Relaxed surfaces of YCu2 (Imma)

Miller indices refer to the conventional cell with roughly a = 4.3 Å, b = 6.8 Å, c = 7.3 Å. A slab's termination, or an adsorbate's site, needn't be the most stable one. Unless it was free, the lattice is the bulk crystal's, which may come from another functional.

A (011) slab (12 Cu and 6 Y atoms), relaxed in r2SCAN:
18
Lattice="4.2573 0 0 2.1287 4.9917 0 0 0 28.187" pbc="T T F"
Y 2.129 3.288 7.715
Cu 2.129 0.259 7.98
Cu 4.257 1.236 8.468
Cu 4.257 3.392 9.649
Cu 2.129 4.343 10.482
Y 2.129 1.386 10.598
Y 4.257 3.582 12.624
Cu 4.257 0.611 12.689
Cu 2.129 1.517 13.54
Cu 2.129 3.756 14.647
Cu 4.257 4.662 15.498
Y 4.257 1.691 15.563
Y 2.129 3.887 17.589
Cu 2.129 0.93 17.705
Cu 4.257 1.881 18.538
Cu 4.257 4.037 19.719
Cu 4.257 0.023 20.207
Y 2.129 1.984 20.472

A (121) slab (20 Cu and 10 Y atoms), relaxed in r2SCAN:
30
Lattice="5.4266 0 0 -2.2462 7.7879 0 0 0 26.6743" pbc="T T F"
Cu 0.695 0.807 7.924
Cu 2.619 4.615 8.33
Y -0.173 5.993 8.282
Y 3.346 1.808 8.455
Cu 0.687 3.155 8.52
Cu 2.555 6.915 8.979
Cu -1.058 3.871 10.11
Cu 0.906 7.602 10.61
Y 0.471 1.239 10.732
Y 1.653 4.746 10.954
Cu -1.099 6.179 10.986
Cu 3.197 2.121 11.478
Cu 2.663 6.902 12.66
Cu 1.543 2.813 13.188
Y -1.211 4.278 13.239
Y -0.043 7.759 13.435
Cu 4.877 1.436 13.486
Cu 1.51 5.135 14.014
Cu 3.223 2.128 15.197
Cu -0.155 5.858 15.688
Y 2.52 7.291 15.72
Y 0.522 3.01 15.942
Cu 3.267 4.435 16.064
Cu 2.051 0.378 16.565
Cu 1.618 5.121 17.696
Cu 0.306 1.094 18.155
Y 3.073 2.441 18.219
Cu 1.554 7.422 18.344
Y -1.08 6.044 18.392
Cu 0.298 3.442 18.751

A (010) slab (20 Cu and 10 Y atoms), relaxed in r2SCAN with the first 12 atoms held:
30
Lattice="4.2573 0 0 0 7.2555 0 0 0 31.0873" pbc="T T F"
Cu 0 1.197 12.435
Cu 2.129 2.431 12.435
Cu 2.129 4.825 13.151
Cu 0 6.058 13.151
Y 2.129 0.311 14.508
Y 0 3.316 14.508
Cu 2.129 4.825 15.864
Cu 0 6.058 15.864
Cu 0 1.197 16.58
Cu 2.129 2.431 16.58
Y 0 3.939 17.936
Y 2.129 6.944 17.936
Y 2.129 0.123 7.724
Y 0 3.505 7.724
Cu 2.129 4.838 9.109
Cu 0 6.045 9.109
Cu 0 1.209 9.478
Cu 2.129 2.419 9.478
Y 0 3.859 11.065
Y 2.129 7.024 11.065
Cu 0 1.203 19.295
Cu 2.129 2.425 19.295
Cu 2.129 4.815 19.976
Cu 0 6.068 19.976
Y 2.129 0.305 21.392
Y 0 3.322 21.392
Cu 2.129 4.854 22.564
Cu 0 6.029 22.564
Cu 0 1.146 23.244
Cu 2.129 2.481 23.244

A (112) slab (20 Cu and 10 Y atoms), relaxed in r2SCAN:
30
Lattice="5.4266 0 0 -2.6629 7.6197 0 0 0 26.9688" pbc="T T F"
Cu 4.429 2.412 7.83
Y 0.57 7.426 8.056
Cu 0.577 4.178 8.156
Cu 0.512 0.544 8.654
Y 3.237 5.139 8.848
Cu 2.16 2.36 8.939
Cu 0.48 5.418 10.171
Y -0.515 2.594 10.526
Cu 2.127 7.152 10.607
Cu 2.196 3.507 11.156
Y 2.073 0.407 11.369
Cu -1.556 5.259 11.636
Cu 4.856 0.678 12.779
Y 1.21 5.518 13.007
Cu 1.099 2.464 13.172
Cu -1.516 6.423 13.797
Y 3.8 3.369 13.962
Cu 2.817 0.589 14.19
Cu 1.139 3.627 15.333
Y 0.173 0.861 15.6
Cu 2.814 5.38 15.813
Cu 2.883 1.735 16.362
Y 0.098 6.293 16.443
Cu -0.896 3.469 16.797
Cu 2.85 6.527 18.03
Y 1.773 3.748 18.121
Cu 1.734 0.723 18.315
Cu -0.994 4.708 18.813
Y 4.44 1.461 18.913
Cu 0.581 6.475 19.139
